Relaxed structures from a DFT study of an interstitial O2 molecule in amorphous In-Ga oxide (In:Ga = 1:1)

They can include metastable forms and reference structures, such as a clean host or a free molecule. Learned potentials proposed many of the starting structures, and made any amorphous part.

A periodic cell (Ga36In36O110, charge -2), relaxed in HSE06:
182
Lattice="13.3057 0 0 0 13.3057 0 0 0 13.3057" pbc="T T T"
In 8.674 6.235 0.02
In 11.02 12.883 0.015
O 2.255 2.922 0.065
O 11.626 10.835 0.067
O 2.461 13.2 0.106
O 2.225 6.058 0.356
O 10.209 7.7 0.393
In 0.694 1.413 0.52
O 3.582 0.627 0.613
O 5.261 2.623 0.634
O 8 4.209 0.706
In 5.994 8.32 0.758
O 6.701 6.361 0.935
O 6.008 10.403 0.877
Ga 9.143 2.799 1.033
Ga 11.985 3.915 0.969
In 2.874 7.803 1.034
Ga 2.164 11.278 1.091
O 12.65 5.588 1.216
Ga 7.853 0.008 1.293
Ga 3.519 2.54 1.437
O 9.444 12.465 1.415
O 12.108 0.608 1.451
In 12.989 9.633 1.513
O 1.848 9.44 1.569
In 1.308 5.023 1.828
O 9.33 9.645 1.809
O 8.013 1.707 1.936
O 0.116 3.164 1.929
O 10.534 3.53 1.948
O 0.488 11.494 1.908
O 4.524 7.963 2.316
O 9.247 6.266 2.447
O 6.481 12.992 2.44
O 1.294 0.808 2.464
O 2.929 3.95 2.543
Ga 9.932 8.002 2.454
O 3.427 11.802 2.454
O 11.837 8.239 2.607
In 7.194 5.33 2.665
Ga 9.705 11.186 2.714
Ga 12.737 12.723 2.688
In 6.091 1.875 2.803
In 5.474 11.211 2.839
O 4.052 1.553 2.972
Ga 2.878 0.14 3.197
O 5.692 3.953 3.159
O 1.072 6.641 3.297
O 11.418 11.423 3.338
In 13.275 2.058 3.711
O 8.32 3.891 3.74
O 6.231 9.381 3.693
In 10.178 4.695 3.754
Ga 12.647 7.103 3.809
Ga 4.068 4.304 3.943
O 8.381 11.299 3.994
Ga 5.098 7.77 4.058
O 11.996 5.444 4.168
O 6.588 6.652 4.272
O 9.321 8.491 4.256
O 12.655 0.166 4.356
O 3.756 6.101 4.394
Ga 7.811 9.588 4.579
O 6.86 1.547 4.744
O 11.519 2.909 4.775
O 2.376 0.257 4.945
Ga 2.089 6.668 4.857
O 5.732 12.076 4.873
O 1.052 3.183 5.025
In 7.646 12.986 4.998
Ga 11.48 12.066 5.173
Ga 7.664 3.096 5.251
O 12.12 7.945 5.406
O 1.583 8.401 5.439
O 10.041 13.295 5.379
O 3.962 3.289 5.481
O 9.08 5.651 5.66
O 4.466 8.333 5.739
Ga 10.47 8.687 5.714
Ga 10.612 1.681 5.797
In 12.913 4.421 5.834
Ga 7.284 5.989 5.823
O 10.512 10.512 5.852
O 3.009 11.077 5.998
In 2.436 2.022 6.139
O 6.605 4.291 6.161
O 1.005 5.978 6.175
Ga 2.962 9.321 6.156
O 9.052 2.578 6.301
O 7.81 9.677 6.403
O 12.744 11.811 6.493
In 4.63 12.231 6.533
In 1.425 12.465 6.545
In 0.199 7.808 7.008
O 7.836 12.792 7.087
O 0.841 1.116 7.217
In 4.829 3.977 7.223
O 11.569 5.374 7.175
In 9.196 11.247 7.243
Ga 9.853 5.956 7.281
O 9.754 7.826 7.27
O 3.289 0.237 7.368
O 6.802 6.851 7.4
O 11.25 2.005 7.55
O 3.762 5.693 7.688
In 4.637 7.51 7.756
O 2.801 8.688 7.942
O 0.269 3.882 7.969
Ga 7.619 8.663 7.969
O 3.122 2.993 8.13
O 12.272 9.112 8.146
Ga 12.992 2.104 8.174
O 1.128 11.034 8.161
Ga 12.51 11.023 8.242
In 9.431 2.73 8.342
O 5.602 11.833 8.344
O 5.791 9.045 8.434
O 9.016 4.847 8.59
O 10.777 11.721 8.567
In 2.12 4.844 8.691
Ga 6.922 13.206 8.673
Ga 12.342 5.363 8.845
O 0.563 6.47 8.832
O 5.444 1.106 8.92
O 8.817 9.949 8.864
O 5.95 4.108 9.018
O 7.849 1.671 9.057
In 3.375 1.15 9.236
In 10.473 8.485 9.232
Ga 2.059 9.873 9.18
In 7.16 5.748 9.423
Ga 5.224 10.462 9.472
O 10.962 6.488 9.624
O 8.132 7.657 9.609
Ga 6.295 2.492 9.732
O 12.92 1.393 9.852
O 3.479 10.614 10.078
O 12.035 4.104 10.168
O 12.9 11.575 10.226
O 7.804 12.627 10.195
O 2.825 6.503 10.348
In 9.654 11.435 10.341
O 9.806 2.726 10.444
O 5.682 6.961 10.437
O 0.999 8.964 10.402
O 2.178 13.18 10.431
Ga 1.149 7.17 10.53
Ga 0.345 13.182 10.621
O 1.736 3.93 10.672
In 9.975 4.872 10.696
Ga 6.952 8.263 10.937
O 6.217 9.945 10.918
O 4.022 2.112 11.044
O 10.838 9.565 10.995
In 8.497 1.041 11.33
In 11.486 1.866 11.336
O 10.381 13.225 11.317
Ga 0.101 4.32 11.4
O 7.898 5.223 11.394
O 6.744 2.359 11.521
Ga 4.217 6.563 11.535
Ga 3.032 11.873 11.504
O 0.042 6.145 11.572
In 12.957 10.118 11.679
Ga 3.124 3.513 11.835
O 4.792 12.366 11.776
O 4.51 4.774 12.035
O 8.69 11.044 12.184
O 12.961 0.426 12.269
In 6.626 11.35 12.38
In 5.161 1 12.494
O 1.802 10.963 12.53
O 10.516 5.285 12.636
O 7.718 8.195 12.601
O 12.638 3.178 12.651
In 6.376 4.115 12.733
O 4.34 7.895 12.787
O 7.129 0.068 12.9
O 9.811 1.744 12.987
In 11.988 6.812 13.036
O 13.057 8.559 13.041
In 9.789 9.584 12.994
